Relaxed structures: P63/mmc Mg(10-11) on Pnma Ca2Ge(001)

4 cells of Mg(10-11) on 2 of Ca2Ge(001), with [01-1-1] along [100]; the film is strained by +1.5% and −2.4% in the plane and +0.4% along its normal. The learned potential PET-MAD placed the film on the substrate, for up to three pairs of terminations. DFT then relaxed up to 6 Å on each side of the interface, with the rest of the substrate held and the rest of the film rigid, and the same atoms of each slab alone.

The interface (Ca40Ge20Mg40), relaxed in r2SCAN+rVV10:
100
Lattice="0 7.6155 0 -9.6456 0 0 0 0 46.08" pbc="T T F"
Ca -6.029 3.532 6.59
Ca -1.206 3.532 6.59
Ge -8.443 1.95 7.248
Ge -3.62 1.95 7.248
Ca -8.449 6.615 7.248
Ca -3.626 6.615 7.248
Ca -6.031 1.082 8.75
Ca -1.208 1.082 8.75
Ge -6.037 5.694 8.873
Ge -1.214 5.694 8.873
Ca -8.441 3.701 9.64
Ca -3.619 3.701 9.64
Ca -8.437 7.516 10.919
Ca -3.615 7.516 10.919
Ge -6.029 1.931 11.598
Ge -1.206 1.931 11.598
Ca -6.029 4.983 11.839
Ca -1.206 4.983 11.839
Ca -8.44 2.633 13.212
Ca -3.617 2.633 13.212
Ge -8.44 5.685 13.453
Ge -3.617 5.685 13.453
Ca -6.029 0.141 14.13
Ca -1.206 0.141 14.13
Ca -6.029 3.948 15.42
Ca -1.206 3.948 15.42
Ge -8.44 1.877 16.098
Ge -3.617 1.877 16.098
Ca -8.44 6.441 16.338
Ca -3.617 6.441 16.338
Ca -6.029 1.175 17.712
Ca -1.206 1.175 17.712
Ge -6.029 5.738 17.953
Ge -1.206 5.738 17.953
Ca -8.44 3.667 18.63
Ca -3.617 3.667 18.63
Ca -8.44 7.475 19.92
Ca -3.617 7.475 19.92
Ge -6.029 1.931 20.597
Ge -1.206 1.931 20.597
Ca -6.029 4.983 20.838
Ca -1.206 4.983 20.838
Ca -8.44 2.633 22.211
Ca -3.617 2.633 22.211
Ge -8.44 5.685 22.452
Ge -3.617 5.685 22.452
Ca -1.206 0.142 23.129
Ca -6.028 0.156 23.114
Ca -1.213 3.936 24.343
Ca -6.031 3.834 24.375
Ge -8.411 1.764 24.997
Ge -3.647 1.784 25.006
Ca -8.403 6.469 25.399
Ca -3.651 6.497 25.433
Ca -1.203 1.101 26.808
Ca -6.029 1.031 26.975
Ge -1.188 5.53 26.963
Ge -6.042 5.458 27.147
Ca -8.506 3.652 27.237
Ca -3.615 3.679 27.258
Mg -7.874 6.186 29.177
Mg -4.17 6.117 29.497
Mg -1.144 6.944 29.507
Mg -3.349 1.467 29.588
Mg -6.084 3.591 29.58
Mg -1.371 3.943 29.61
Mg -8.789 1.786 29.8
Mg -6.125 0.646 30.249
Mg -3.777 3.644 31.721
Mg -1.359 1.695 31.93
Mg -9.014 4.286 31.932
Mg -6.142 5.593 31.935
Mg -8.634 7.375 31.961
Mg -1.884 6.07 32.248
Mg -4.171 0.453 32.387
Mg -6.674 2.451 32.429
Mg -8.965 1.847 34.321
Mg -1.73 3.751 34.321
Mg -4.142 5.655 34.321
Mg -6.553 7.559 34.321
Mg -2.215 0.581 34.702
Mg -4.627 2.485 34.702
Mg -7.038 4.388 34.702
Mg -9.449 6.292 34.702
Mg -4.53 0.052 36.744
Mg -6.941 1.956 36.744
Mg -9.353 3.86 36.744
Mg -2.119 5.764 36.744
Mg -0.201 0.686 37.133
Mg -2.612 2.59 37.133
Mg -5.024 4.493 37.133
Mg -7.435 6.397 37.133
Mg -2.502 0.148 39.212
Mg -4.913 2.052 39.212
Mg -7.325 3.956 39.212
Mg -0.091 5.86 39.212
Mg -7.821 0.831 39.524
Mg -0.587 2.734 39.524
Mg -2.998 4.638 39.524
Mg -5.409 6.542 39.524

The strained slab of P63/mmc Mg(10-11) alone (Mg40), relaxed in r2SCAN+rVV10:
40
Lattice="0 7.6155 0 -9.6456 0 0 0 0 23.04" pbc="T T F"
Mg -3.386 1.574 6.559
Mg -5.798 3.478 6.558
Mg -8.209 5.382 6.558
Mg -0.975 7.285 6.558
Mg -6.274 0.358 6.866
Mg -8.686 2.261 6.865
Mg -1.452 4.165 6.865
Mg -3.863 6.069 6.865
Mg -1.351 1.725 8.897
Mg -3.763 3.629 8.897
Mg -6.174 5.533 8.897
Mg -8.586 7.437 8.897
Mg -4.254 0.463 9.306
Mg -6.665 2.367 9.306
Mg -9.076 4.271 9.306
Mg -1.842 6.175 9.306
Mg -8.982 1.842 11.333
Mg -1.748 3.745 11.333
Mg -4.159 5.649 11.333
Mg -6.57 7.553 11.333
Mg -2.232 0.575 11.714
Mg -4.644 2.479 11.714
Mg -7.055 4.383 11.714
Mg -9.467 6.287 11.714
Mg -4.547 0.046 13.756
Mg -6.959 1.95 13.756
Mg -9.37 3.854 13.756
Mg -2.136 5.758 13.756
Mg -0.218 0.68 14.145
Mg -2.63 2.584 14.145
Mg -5.041 4.488 14.145
Mg -7.452 6.392 14.145
Mg -2.519 0.142 16.224
Mg -4.931 2.046 16.224
Mg -7.342 3.95 16.224
Mg -0.108 5.854 16.224
Mg -7.838 0.825 16.536
Mg -0.604 2.729 16.536
Mg -3.015 4.633 16.536
Mg -5.426 6.537 16.536
